Relaxed structures from a DFT study of these cases:
- Mg in place of one Ti atom in the top plane of the Ti(0001) surface
- Mg in place of one Ti atom 2.2 Å below the Ti(0001) surface
- Mg in place of one Ti atom 4.5 Å below the Ti(0001) surface

They can include metastable forms, forms that only their symmetry keeps from distorting, and reference structures, such as a clean host or a free molecule. Many lattices were held, and may come from another functional. Learned potentials proposed many of the starting structures, and made any amorphous part.

A slab (1 Mg and 41 Ti atoms), relaxed in rev-vdW-DF2 with the first 14 atoms held:
42
Lattice="7.7096 0 0 -3.8548 6.6767 0 0 0 25" pbc="T T F"
Ti 6.058 0.318 5.5
Ti 1.101 1.272 5.5
Ti 3.855 2.225 5.5
Ti -1.101 3.179 5.5
Ti 1.652 4.133 5.5
Ti 4.405 5.087 5.5
Ti -0.551 6.041 5.5
Ti 4.406 0.636 7.805
Ti -0.551 1.59 7.805
Ti 2.203 2.543 7.805
Ti 4.956 3.497 7.805
Ti 0 4.451 7.805
Ti 2.753 5.405 7.805
Ti -2.203 6.359 7.805
Ti 1.105 1.284 10.136
Ti 3.861 2.217 10.137
Ti -1.102 3.18 10.128
Ti -0.564 6.04 10.136
Ti 6.054 0.293 10.16
Ti 1.675 4.145 10.16
Ti 4.384 5.104 10.16
Ti 4.42 0.641 12.427
Ti -0.581 1.568 12.41
Ti 2.19 2.56 12.427
Ti 4.947 3.536 12.409
Ti 0.032 4.442 12.41
Ti -2.21 6.346 12.426
Ti 2.75 5.408 12.583
Ti 1.086 1.262 14.727
Ti 3.845 2.251 14.728
Ti -1.106 3.185 14.71
Ti -0.536 6.043 14.727
Ti 6.062 0.328 14.865
Ti 1.637 4.146 14.87
Ti 4.4 5.082 14.87
Ti 4.332 0.66 16.937
Ti -0.476 1.668 16.91
Ti 2.219 2.484 16.936
Ti 4.974 3.401 16.91
Ti -0.112 4.491 16.912
Ti -2.159 6.415 16.937
Mg 2.75 5.41 17.497

A slab (1 Mg and 41 Ti atoms), relaxed in rev-vdW-DF2 with the first 14 atoms held:
42
Lattice="7.7096 0 0 -3.8548 6.6767 0 0 0 25" pbc="T T F"
Ti 6.058 0.318 5.5
Ti 1.101 1.272 5.5
Ti 3.855 2.225 5.5
Ti -1.101 3.179 5.5
Ti 1.652 4.133 5.5
Ti 4.405 5.087 5.5
Ti -0.551 6.041 5.5
Ti 4.406 0.636 7.805
Ti -0.551 1.59 7.805
Ti 2.203 2.543 7.805
Ti 4.956 3.497 7.805
Ti 0 4.451 7.805
Ti 2.753 5.405 7.805
Ti -2.203 6.359 7.805
Ti 6.073 0.314 10.146
Ti 1.096 1.285 10.146
Ti 3.852 2.227 10.139
Ti -1.113 3.167 10.146
Ti 1.656 4.133 10.139
Ti 4.403 5.082 10.139
Ti -0.551 6.04 10.184
Ti 4.436 0.673 12.394
Ti 2.212 2.539 12.442
Ti 4.949 3.505 12.442
Ti 0.016 4.401 12.393
Ti 2.745 5.393 12.443
Ti -2.255 6.365 12.393
Ti -0.552 1.587 12.453
Mg -0.554 6.037 14.681
Ti 6.073 0.279 14.831
Ti 1.116 1.302 14.832
Ti -1.147 3.174 14.831
Ti 3.851 2.239 14.858
Ti 1.663 4.118 14.857
Ti 4.386 5.075 14.857
Ti 4.391 0.586 16.974
Ti -0.555 1.585 16.962
Ti 2.197 2.52 17.037
Ti 4.968 3.501 17.035
Ti -0.037 4.476 16.973
Ti 2.735 5.411 17.035
Ti -2.163 6.368 16.974

A slab (1 Mg and 41 Ti atoms), relaxed in rev-vdW-DF2 with the first 14 atoms held:
42
Lattice="7.7096 0 0 -3.8548 6.6767 0 0 0 25" pbc="T T F"
Ti 6.058 0.318 5.5
Ti 1.101 1.272 5.5
Ti 3.855 2.225 5.5
Ti -1.101 3.179 5.5
Ti 1.652 4.133 5.5
Ti 4.405 5.087 5.5
Ti -0.551 6.041 5.5
Ti 4.406 0.636 7.805
Ti -0.551 1.59 7.805
Ti 2.203 2.543 7.805
Ti 4.956 3.497 7.805
Ti 0 4.451 7.805
Ti 2.753 5.405 7.805
Ti -2.203 6.359 7.805
Ti 6.04 0.309 10.138
Ti 1.117 1.262 10.138
Ti 3.846 2.227 10.126
Ti -1.102 3.2 10.138
Ti 1.657 4.14 10.125
Ti 4.408 5.078 10.126
Ti -0.551 6.041 10.128
Ti 4.354 0.661 12.444
Ti 0.047 4.483 12.444
Ti -2.199 6.301 12.443
Mg -0.551 1.589 12.499
Ti 2.219 2.57 12.454
Ti 4.924 3.498 12.455
Ti 2.769 5.377 12.453
Ti 6.014 0.273 14.843
Ti 1.161 1.256 14.843
Ti -1.118 3.238 14.843
Ti -0.55 6.041 14.816
Ti 3.868 2.236 14.854
Ti 1.657 4.115 14.853
Ti 4.389 5.091 14.854
Ti -0.55 1.588 16.908
Ti 4.388 0.629 17.003
Ti 2.206 2.539 17.017
Ti 4.958 3.499 17.017
Ti 0.005 4.468 17.001
Ti 2.75 5.402 17.016
Ti -2.189 6.344 17.002
